Relaxed surfaces of Mo2B2Be3 (Cmmm)

Miller indices refer to the conventional cell with roughly a = 3.0 Å, b = 14.7 Å, c = 3.0 Å. A slab's termination, or an adsorbate's site, needn't be the most stable one. Unless it was free, the lattice is the bulk crystal's, which may come from another functional.

A (010) slab (4 B, 6 Be and 4 Mo atoms, net moment 0.4 μB), relaxed in r2SCAN with the first 5 atoms held:
14
Lattice="3.0182 0 0 0 3.081 0 0 0 28.4503" pbc="T T F"
B 1.509 0 11.567
Mo 0 1.541 12.285
Be 1.509 0 13.634
Be 0 1.541 14.816
Be 1.509 0 15.999
Be 1.509 1.541 7.403
Be 0 0 8.369
Mo 1.509 1.541 9.822
B 0 0 10.535
Mo 0 1.541 17.354
B 1.509 0 18.047
B 0 0 19.064
Mo 1.509 1.541 19.828
Be 0 0 21.071

A (151) slab (12 B, 18 Be and 12 Mo atoms), relaxed in r2SCAN with the first 16 atoms held:
42
Lattice="4.313 0 0 0.9671 9.2574 0 0 0 24.7214" pbc="T T F"
Be 3.168 8.963 10.42
Be 1.056 5.785 10.796
Mo 4.357 0.803 11.205
B 3.257 2.85 11.345
Be 3.213 6.747 11.484
B 2.201 1.386 11.623
Mo 1.1 3.433 11.763
Be 1.056 7.708 12.173
Be 3.257 4.53 12.549
Mo 3.213 8.805 12.958
B 1.145 1.594 13.098
Be 1.1 5.491 13.237
B 0.089 0.131 13.376
Mo 3.301 2.178 13.516
Be 3.257 6.453 13.926
Be 1.145 3.275 14.302
Mo 4.267 3.572 7.763
B 3.205 5.51 7.913
B 2.129 4.163 8.016
Mo 0.991 6.09 8.385
Be 4.305 1.349 8.587
Be 4.172 8.896 8.621
Be 1.971 8.841 8.701
Be 3.132 7.072 9.089
Mo 2.149 2.096 9.389
B 1.081 4.207 9.59
B 4.316 2.749 9.871
Mo 3.208 4.735 10.054
Be 5.069 7.75 10.131
Be 3.557 4.488 14.59
Mo 1.105 7.503 14.667
B 3.343 0.231 14.851
B 3.232 8.031 15.131
Mo 1.197 0.885 15.333
Be 1.181 5.166 15.632
Be 2.342 3.398 16.02
Be 3.354 1.631 16.134
Be 4.454 3.342 16.101
Mo 3.322 6.148 16.337
B 2.184 8.075 16.705
B 1.108 6.728 16.809
Mo 4.359 8.666 16.959

A (130) slab (16 B, 24 Be and 16 Mo atoms), relaxed in r2SCAN with the first 22 atoms held:
56
Lattice="6.1621 0 0 0 8.7831 0 0 0 24.9253" pbc="T T F"
Be 0 6.214 10.56
Be 3.081 6.214 10.56
Mo 1.541 1.392 11.181
Mo 4.622 1.392 11.181
Mo 1.541 4.28 11.158
Mo 4.622 4.28 11.158
Be 0 8.241 11.779
Be 3.081 8.241 11.779
B 0 2.887 12.081
B 3.081 2.887 12.081
Be 1.541 6.45 12.463
Be 4.622 6.45 12.463
B 0 1.229 12.844
B 3.081 1.229 12.844
Be 0 4.658 13.146
Be 3.081 4.658 13.146
Mo 1.541 2.724 13.744
Mo 4.622 2.724 13.744
Mo 1.541 8.619 13.768
Mo 4.622 8.619 13.768
Be 0 6.685 14.365
Be 3.081 6.685 14.365
B 3.137 4.476 7.781
B 6.106 4.476 7.781
Be 4.622 0.138 8.475
Mo 4.622 3.001 8.594
Mo 1.541 3.091 8.581
Mo 1.541 5.791 8.587
Mo 4.622 5.921 8.57
Be 0.21 7.777 8.869
Be 2.871 7.777 8.869
Be 0.102 1.143 9.206
Be 2.979 1.143 9.206
B 3.114 4.494 9.532
B 6.129 4.494 9.532
B 0.005 2.812 10.262
B 3.076 2.812 10.262
Be 4.622 7.774 10.308
Be 1.541 7.635 10.503
Be 4.622 5.264 14.423
Be 1.541 5.125 14.618
B 3.086 1.304 14.664
B 6.158 1.304 14.664
B 0.033 8.405 15.393
B 3.048 8.405 15.393
Be 3.183 2.973 15.72
Be 6.06 2.973 15.72
Be 3.291 5.122 16.057
Be 5.952 5.122 16.057
Mo 4.622 1.025 16.344
Mo 1.541 1.115 16.331
Mo 4.622 7.108 16.339
Mo 1.541 6.978 16.355
Be 1.541 3.978 16.45
B 0.056 8.424 17.144
B 3.025 8.424 17.144

A (010) slab (16 B, 24 Be and 16 Mo atoms, net moment 1.5 μB), relaxed in r2SCAN with the first 20 atoms held:
56
Lattice="6.1621 0 0 -3.081 6.0363 0 0 0 28.4503" pbc="T T F"
B 0 1.509 11.567
B 3.081 1.509 11.567
B 0 4.527 11.567
B 3.081 4.527 11.567
Mo 1.541 0 12.285
Mo 4.622 0 12.285
Mo -1.541 3.018 12.285
Mo 1.541 3.018 12.285
Be 0 1.509 13.634
Be 3.081 1.509 13.634
Be 0 4.527 13.634
Be 3.081 4.527 13.634
Be 1.541 0 14.816
Be 4.622 0 14.816
Be -1.541 3.018 14.816
Be 1.541 3.018 14.816
Be 0 1.509 15.999
Be 3.081 1.509 15.999
Be 0 4.527 15.999
Be 3.081 4.527 15.999
Be -1.006 4.386 7.395
Be 1.006 4.386 7.395
Be 1.973 2.404 7.676
Be 4.189 2.404 7.676
Be 3.081 4.142 7.811
Be 3.081 0.173 8.365
Be 0 2.745 8.448
Be 0 0.208 8.501
Mo -1.564 4.518 9.736
Mo 1.564 4.518 9.736
Mo 1.543 1.516 9.868
Mo 4.619 1.516 9.868
B 0 6.009 10.511
B 0 0 10.557
B 0 3.032 10.552
B 3.081 3.034 10.577
Mo 1.54 0.001 17.354
Mo 4.622 0.001 17.354
Mo -1.541 3.019 17.354
Mo 1.541 3.019 17.354
B 0 1.51 18.046
B 3.081 1.51 18.046
B 0 4.529 18.046
B 3.081 4.528 18.046
B 0 0.001 19.064
B 3.081 0.001 19.064
B 0 3.019 19.064
B 3.081 3.019 19.064
Mo 1.54 1.511 19.826
Mo 4.622 1.511 19.826
Mo -1.541 4.529 19.826
Mo 1.541 4.529 19.826
Be 0 0.002 21.069
Be 3.081 0.002 21.069
Be 0 3.019 21.069
Be 3.081 3.019 21.069

A (010) slab (16 B, 24 Be and 16 Mo atoms, net moment 0.4 μB), relaxed in r2SCAN:
56
Lattice="6.0363 0 0 3.0182 6.1621 0 0 0 29.6328" pbc="T T F"
Be 1.997 1.502 7.475
Be 4.03 1.498 7.459
Be 3.019 3.169 8.444
Be 6.03 6.003 8.45
Be 6.041 3.036 8.501
Be 3.026 6.137 8.504
Mo 4.524 1.503 9.742
Mo 1.509 1.506 9.77
Mo 4.527 4.59 9.809
Mo 7.547 4.586 9.817
B 3.024 3.044 10.526
B 6.031 3.047 10.538
B 3.018 6.125 10.547
B 6.037 6.127 10.536
B 1.51 3.061 11.539
B 4.525 3.062 11.556
B 4.529 6.116 11.562
B 7.544 6.11 11.562
Mo 3.03 1.512 12.238
Mo 6.021 1.512 12.242
Mo 3.025 4.582 12.279
Mo 6.031 4.58 12.278
Be 1.507 2.963 13.578
Be 4.527 3.063 13.635
Be 7.547 5.998 13.645
Be 1.51 0.166 13.655
Be 3.339 1.359 14.778
Be 5.723 1.367 14.778
Be 3.339 4.808 14.803
Be 5.723 4.8 14.802
Be 1.511 0.169 15.935
Be 4.527 3.104 15.945
Be 7.546 6.001 15.925
Be 7.543 3.204 16.003
Mo 3.025 1.584 17.302
Mo 6.031 1.587 17.303
Mo 3.03 4.655 17.343
Mo 6.021 4.655 17.339
B 1.507 0.057 18.018
B 4.529 0.051 18.018
B 4.525 3.105 18.024
B 7.547 3.106 18.041
B 3.018 0.042 19.033
B 6.037 0.04 19.045
B 6.031 3.12 19.043
B 3.024 3.123 19.055
Mo 1.51 1.581 19.764
Mo 4.527 1.577 19.772
Mo 4.524 4.664 19.839
Mo 7.546 4.661 19.81
Be 3.026 0.03 21.076
Be 6.03 0.164 21.131
Be 3.019 2.998 21.137
Be 6.041 3.131 21.08
Be 4.03 4.669 22.121
Be 8.034 4.665 22.106
